Relaxed structures: In0.375Ga0.625As0.875Sb0.125/Al0.75Ga0.25As0.1875Sb0.8125 on InP(001)

Each layer is strained to the substrate's lattice, and an alloy is one quasirandom cell.

A superlattice of the two layers (Al18As26Ga21In9Sb22), relaxed in r2SCAN:
96
Lattice="8.3226 0 0 0 8.3226 0 0 0 36.2443" pbc="T T T"
In 0.036 4.153 0.826
Ga 4.13 4.155 0.799
In 0.009 0.009 0.874
In 4.156 0.01 0.874
As 6.135 4.151 2.248
As 2.195 4.151 2.337
As 6.243 0.015 2.424
As 2.084 0.016 2.471
Ga 6.209 2.129 3.712
Ga 2.121 6.21 3.741
Ga 6.21 6.2 3.662
Ga 2.122 2.121 3.795
As 8.29 6.139 4.997
As 8.287 2.195 5.071
As 4.205 6.235 5.107
As 4.209 2.086 5.181
Ga 4.251 4.196 6.516
Ga 8.223 4.204 6.496
Ga 4.255 8.285 6.52
In 8.239 8.296 6.51
Sb 2.071 4.233 7.968
As 6.238 4.251 7.961
Sb 2.185 8.247 8.097
As 6.141 8.227 8.076
In 6.199 2.116 9.509
Ga 6.202 6.199 9.498
In 2.116 2.129 9.726
Ga 2.111 6.189 9.673
As 8.278 6.228 10.904
As 4.2 6.12 11.032
As 8.258 2.081 11.107
As 4.224 2.202 11.233
Ga 4.199 4.211 12.632
In 8.285 4.212 12.591
In 4.184 8.273 12.573
In 8.295 8.261 12.571
As 2.164 4.194 14.048
As 6.158 4.196 14.143
As 2.079 8.302 14.121
As 6.239 8.298 14.172
Ga 2.097 2.105 15.423
Ga 6.226 2.079 15.48
Ga 2.098 6.229 15.472
Ga 6.225 6.252 15.535
As 0.019 2.086 16.814
As 4.14 2.068 16.849
As 0.02 6.243 16.851
As 4.139 6.26 16.887
Al 0.086 0.009 18.224
Ga 0 4.156 18.182
Ga 4.159 4.156 18.193
Al 4.073 0.01 18.263
As 2.068 0.007 19.709
Sb 2.076 4.157 19.742
Sb 6.252 0.006 19.769
Sb 6.244 4.158 19.774
Al 2.074 1.97 21.208
Al 2.074 6.355 21.198
Al 6.244 2.078 21.382
Al 6.243 6.247 21.375
Sb 0.061 2.062 22.901
Sb 4.095 2.063 22.89
Sb 0.063 6.26 22.897
Sb 4.092 6.257 22.887
Al 0.118 0 24.521
Al 4.045 0 24.51
Ga 0.118 4.16 24.471
Al 4.031 4.159 24.484
As 2.083 0.001 25.995
As 2.074 4.156 25.978
Sb 6.25 4.165 25.963
Sb 6.242 8.318 25.971
Ga 2.078 2.087 27.389
Al 2.076 6.233 27.36
Al 6.253 2.07 27.557
Al 6.252 6.252 27.572
Sb 0.063 2.05 29.078
Sb 4.107 2.061 29.056
Sb 0.071 6.271 29.078
Sb 4.097 6.258 29.055
Ga 0.039 4.161 30.604
Ga 4.133 4.161 30.595
Al 0.132 8.319 30.744
Al 4.035 8.318 30.698
Sb 6.242 4.163 32.144
Sb 2.09 4.163 32.204
As 2.107 8.319 32.235
Sb 6.222 8.322 32.192
Al 2.109 1.987 33.699
Al 2.109 6.334 33.709
Al 6.221 2.097 33.777
Al 6.222 6.226 33.785
Sb 0.029 2.058 35.278
Sb 0.029 6.264 35.294
Sb 4.138 2.141 35.371
Sb 4.138 6.185 35.386
